Relaxed surfaces of CsN21Ti24O6 (P-31m)

Miller indices refer to the conventional cell with roughly a = 5.2 Å, c = 24.2 Å. A slab's termination, or an adsorbate's site, needn't be the most stable one. Unless it was free, the lattice is the bulk crystal's, which may come from another functional.

A (0001) slab (2 Cs, 42 N, 12 O and 48 Ti atoms), relaxed in r2SCAN:
104
Lattice="5.1778 0 0 0 8.9682 0 0 0 40.6568" pbc="T T F"
Cs 0.001 0 8.498
O 1.716 0 10.752
O 4.321 1.475 10.758
O 1.725 2.983 10.777
O 4.315 4.484 10.781
O 1.725 5.985 10.777
O 4.321 7.493 10.758
Ti 3.46 2.978 11.741
Ti 0.868 4.484 11.72
Ti 3.46 5.991 11.741
Ti 3.419 0 11.803
Ti 0.87 1.507 11.808
Ti 0.87 7.461 11.808
N 5.177 0 12.996
N 2.594 1.502 12.985
N 5.174 2.998 12.973
N 2.586 4.484 12.969
N 5.174 5.971 12.973
N 2.594 7.466 12.985
Ti 1.739 0 14.218
Ti 4.308 1.498 14.215
Ti 1.722 2.979 14.207
Ti 4.324 4.484 14.202
Ti 1.722 5.989 14.207
Ti 4.308 7.47 14.215
N 0.862 1.497 15.446
N 3.454 2.992 15.441
N 0.863 4.484 15.44
N 3.454 5.977 15.441
N 0.862 7.471 15.446
N 3.45 0 15.45
Ti 2.589 4.484 16.65
Ti 5.177 0 16.658
Ti 2.589 1.498 16.672
Ti 0 2.993 16.673
Ti 0 5.975 16.673
Ti 2.589 7.47 16.672
N 1.726 0 17.882
N 4.316 1.494 17.882
N 1.726 2.991 17.881
N 4.312 4.484 17.881
N 1.726 5.977 17.881
N 4.316 7.474 17.882
Ti 3.454 0 19.1
Ti 0.861 1.492 19.1
Ti 3.451 2.991 19.097
Ti 0.867 4.484 19.097
Ti 3.451 5.977 19.097
Ti 0.861 7.476 19.1
N 5.177 0 20.328
N 2.589 1.495 20.328
N 0 2.989 20.328
N 2.59 4.484 20.328
N 0 5.979 20.328
N 2.589 7.473 20.328
Ti 1.722 0 21.56
Ti 4.316 1.493 21.56
Ti 1.728 2.992 21.557
Ti 4.313 4.484 21.557
Ti 1.728 5.976 21.557
Ti 4.316 7.475 21.56
N 3.455 0 22.776
N 0.863 1.493 22.776
N 3.45 2.99 22.775
N 0.863 4.484 22.775
N 3.45 5.978 22.775
N 0.863 7.475 22.776
Ti 0 0 24.007
Ti 2.589 1.491 23.984
Ti 0 2.986 23.985
Ti 2.589 4.484 23.999
Ti 0 5.982 23.985
Ti 2.589 7.477 23.984
N 1.725 0 25.217
N 4.313 1.493 25.216
N 1.727 2.987 25.211
N 4.316 4.484 25.207
N 1.727 5.981 25.211
N 4.313 7.476 25.216
Ti 0.867 1.505 26.45
Ti 3.459 2.986 26.442
Ti 0.85 4.484 26.439
Ti 3.459 5.982 26.442
Ti 0.867 7.464 26.45
Ti 3.443 0 26.455
N 0.002 0 27.688
N 2.593 1.486 27.684
N 5.173 2.982 27.672
N 2.589 4.484 27.66
N 5.173 5.986 27.672
N 2.593 7.482 27.684
Ti 1.719 2.977 28.849
Ti 1.719 5.991 28.849
Ti 1.721 0 28.937
Ti 4.307 1.507 28.916
Ti 4.348 4.484 28.853
Ti 4.307 7.462 28.916
O 3.452 0 29.876
O 0.864 1.501 29.88
O 3.446 3.009 29.899
O 0.873 4.484 29.905
O 3.446 5.959 29.899
O 0.864 7.467 29.88
Cs 2.588 4.484 32.158

A (2-1-13) slab (5 Cs, 105 N, 30 O and 120 Ti atoms), relaxed in r2SCAN with the first 175 atoms held:
260
Lattice="8.9682 0 0 4.4841 25.4889 0 0 0 33.5764" pbc="T T F"
N 1.496 3.339 12.522
N 4.484 3.338 12.525
N 7.472 3.339 12.522
N 4.484 21.055 12.751
N 7.477 21.053 12.757
N 10.459 21.053 12.757
Ti 2.989 1.895 12.968
Ti 5.979 1.895 12.968
Ti 8.968 1.946 12.984
O 2.999 8.059 13.122
O 5.969 8.059 13.122
O 8.968 8.054 13.138
Cs 4.484 10.772 13.09
Ti 5.979 19.65 13.211
Ti 8.968 19.599 13.195
Ti 11.958 19.65 13.211
N 1.491 0.491 13.422
N 4.484 0.489 13.428
N 7.477 0.491 13.422
Ti 1.519 6.842 13.629
Ti 7.449 6.842 13.629
Ti 4.484 6.829 13.67
N 4.484 18.207 13.654
N 7.472 18.206 13.657
N 10.465 18.206 13.657
Ti 4.484 24.561 13.866
Ti 7.482 24.557 13.88
Ti 10.454 24.557 13.88
N 2.989 5.427 14.098
N 5.979 5.427 14.098
N 8.968 5.413 14.093
Ti 2.969 16.769 14.089
Ti 6 16.769 14.089
Ti 8.968 16.758 14.124
N 5.979 23.122 14.322
N 8.968 23.122 14.322
N 11.958 23.122 14.322
Ti 4.484 3.997 14.521
N 7.474 15.329 14.547
N 10.463 15.329 14.547
Ti 1.515 3.986 14.555
Ti 7.453 3.986 14.555
N 4.484 15.342 14.552
Ti 4.484 21.683 14.779
Ti 7.482 21.688 14.764
Ti 10.454 21.688 14.764
N 2.988 2.55 14.988
N 5.98 2.55 14.988
N 8.968 2.549 14.991
Ti 2.965 13.914 15.015
Ti 6.003 13.914 15.015
Ti 8.968 13.927 14.975
N 5.975 20.265 15.222
N 8.968 20.267 15.216
N 11.961 20.265 15.222
Ti 1.495 1.106 15.433
Ti 7.474 1.106 15.433
Ti 4.484 1.157 15.45
O 4.484 12.702 15.507
O 7.483 12.697 15.523
O 10.453 12.697 15.523
O 1.485 7.27 15.587
O 4.484 7.265 15.604
O 7.483 7.27 15.587
Cs 8.968 9.983 15.555
Ti 4.484 18.81 15.661
Ti 7.474 18.861 15.677
Ti 10.463 18.861 15.677
N 4.484 25.189 15.894
N 7.477 25.191 15.888
N 10.459 25.191 15.888
Ti 8.968 6.04 16.135
Ti 2.965 6.053 16.095
Ti 6.003 6.053 16.095
N 5.98 17.417 16.122
N 8.968 17.418 16.12
N 11.956 17.417 16.122
Ti 5.97 23.768 16.346
Ti 8.968 23.772 16.332
Ti 11.966 23.768 16.346
N 1.495 4.638 16.563
N 4.484 4.625 16.559
N 7.474 4.638 16.563
Ti 4.484 15.97 16.59
Ti 7.453 15.981 16.555
Ti 10.484 15.981 16.555
N 4.484 22.333 16.788
N 7.474 22.333 16.788
N 10.463 22.333 16.788
Ti 2.969 3.197 17.021
Ti 6 3.197 17.021
Ti 8.968 3.208 16.987
N 2.989 14.54 17.013
N 5.979 14.54 17.013
N 8.968 14.553 17.017
Ti 5.97 20.899 17.23
Ti 8.968 20.895 17.244
Ti 11.966 20.899 17.23
Ti 4.484 13.138 17.441
N 1.496 1.761 17.454
N 4.484 1.76 17.457
N 7.472 1.761 17.454
Ti 7.449 13.125 17.481
Ti 10.487 13.125 17.481
N 4.484 19.478 17.682
N 7.477 19.476 17.688
N 10.459 19.476 17.688
Ti 2.989 0.317 17.899
Ti 5.979 0.317 17.899
Ti 8.968 0.368 17.915
Cs 4.484 9.195 18.021
O 2.999 11.908 17.989
O 5.969 11.908 17.989
O 8.968 11.913 17.973
O 2.999 6.481 18.053
O 5.969 6.481 18.053
O 8.968 6.476 18.069
Ti 8.968 18.021 18.127
Ti 5.979 18.072 18.143
Ti 11.958 18.072 18.143
N 5.975 24.402 18.354
N 8.968 24.4 18.36
N 11.961 24.402 18.354
Ti 1.519 5.264 18.561
Ti 4.484 5.251 18.601
Ti 7.449 5.264 18.561
N 4.484 16.629 18.585
N 7.472 16.628 18.588
N 10.465 16.628 18.588
Ti 4.484 22.984 18.798
Ti 7.482 22.979 18.812
Ti 10.454 22.979 18.812
N 2.989 3.849 19.029
N 5.979 3.849 19.029
N 8.968 3.836 19.025
Ti 2.969 15.192 19.021
Ti 6 15.192 19.021
Ti 8.968 15.181 19.055
N 5.979 21.545 19.254
N 8.968 21.545 19.254
N 11.958 21.545 19.254
Ti 1.515 2.409 19.487
Ti 4.484 2.42 19.453
Ti 7.453 2.409 19.487
N 4.484 13.765 19.483
N 7.474 13.751 19.479
N 10.463 13.751 19.479
Ti 4.484 20.106 19.71
Ti 7.482 20.11 19.696
Ti 10.454 20.11 19.696
N 2.988 0.972 19.92
N 5.98 0.972 19.92
N 8.968 0.971 19.923
Ti 2.965 12.336 19.947
Ti 6.003 12.336 19.947
Ti 8.968 12.349 19.907
N 8.968 18.689 20.148
N 5.975 18.687 20.154
N 11.961 18.687 20.154
O 4.484 11.124 20.439
Ti 5.979 25.017 20.365
Ti 11.958 25.017 20.365
Ti 8.968 25.068 20.381
Cs 8.968 8.406 20.487
O 7.483 11.119 20.455
O 10.453 11.119 20.455
Ti 4.484 17.232 20.592
Ti 7.474 17.283 20.609
Ti 10.463 17.283 20.609
N 4.484 23.612 20.826
N 7.477 23.614 20.82
N 10.459 23.614 20.82
N 2.988 15.839 21.054
N 5.98 15.839 21.054
N 8.968 15.84 21.051
O 2.979 9.098 7.983
O 5.989 9.098 7.983
O 8.968 9.18 8.072
Ti 1.5 8.233 8.714
Ti 7.468 8.233 8.714
Ti 4.484 8.295 8.729
N 8.968 6.775 9.132
N 2.998 6.784 9.168
N 5.97 6.784 9.168
Ti 4.484 5.452 9.748
Ti 1.493 5.443 9.753
Ti 7.475 5.443 9.753
N 2.989 4.021 10.02
N 5.979 4.021 10.02
N 8.968 4.011 10.013
Cs 8.968 11.356 9.961
O 4.484 8.796 10.531
O 7.479 8.793 10.501
O 10.457 8.793 10.501
Ti 1.496 2.674 10.634
Ti 4.484 2.68 10.639
Ti 7.473 2.674 10.634
N 2.988 1.222 10.906
N 5.98 1.222 10.906
N 8.968 1.229 10.92
Ti 2.98 7.519 11.169
Ti 5.988 7.519 11.169
Ti 8.968 7.513 11.196
Ti 5.978 25.359 11.527
Ti 8.968 25.366 11.521
Ti 11.959 25.359 11.527
N 1.497 6.169 11.636
N 4.484 6.166 11.629
N 7.472 6.169 11.636
N 4.484 23.88 11.805
N 7.474 23.879 11.814
N 10.463 23.879 11.814
Ti 2.983 4.775 12.086
Ti 5.985 4.775 12.086
Ti 8.968 4.784 12.074
Ti 5.972 22.525 12.429
Ti 8.968 22.518 12.429
Ti 11.965 22.525 12.429
Ti 5.972 22.141 21.148
Ti 8.968 22.148 21.149
Ti 11.965 22.141 21.148
Ti 4.484 14.394 21.497
Ti 7.467 14.409 21.484
Ti 10.469 14.409 21.484
N 4.484 20.786 21.771
N 7.474 20.787 21.762
N 10.463 20.787 21.762
N 2.995 13.004 21.946
N 5.973 13.004 21.946
N 8.968 13.012 21.958
Ti 5.977 19.308 22.051
Ti 8.968 19.3 22.058
Ti 11.959 19.308 22.051
Ti 4.484 11.619 22.379
Ti 7.454 11.648 22.406
Ti 10.482 11.648 22.406
N 4.484 17.945 22.657
N 7.472 17.953 22.67
N 10.464 17.953 22.67
Ti 2.988 16.503 22.942
Ti 5.98 16.503 22.942
Ti 8.968 16.496 22.938
O 8.968 10.392 23.042
O 2.986 10.413 23.079
O 5.982 10.413 23.079
N 7.472 15.15 23.555
N 10.464 15.15 23.555
N 4.484 15.156 23.556
Ti 2.992 13.719 23.823
Ti 5.977 13.719 23.823
Ti 8.968 13.727 23.83
N 4.484 12.4 24.393
N 7.482 12.392 24.396
N 10.454 12.392 24.396
Ti 8.968 10.884 24.847
Ti 2.988 10.884 24.874
Ti 5.98 10.884 24.874
O 4.484 10.112 25.631
O 7.476 10.096 25.608
O 10.46 10.096 25.608
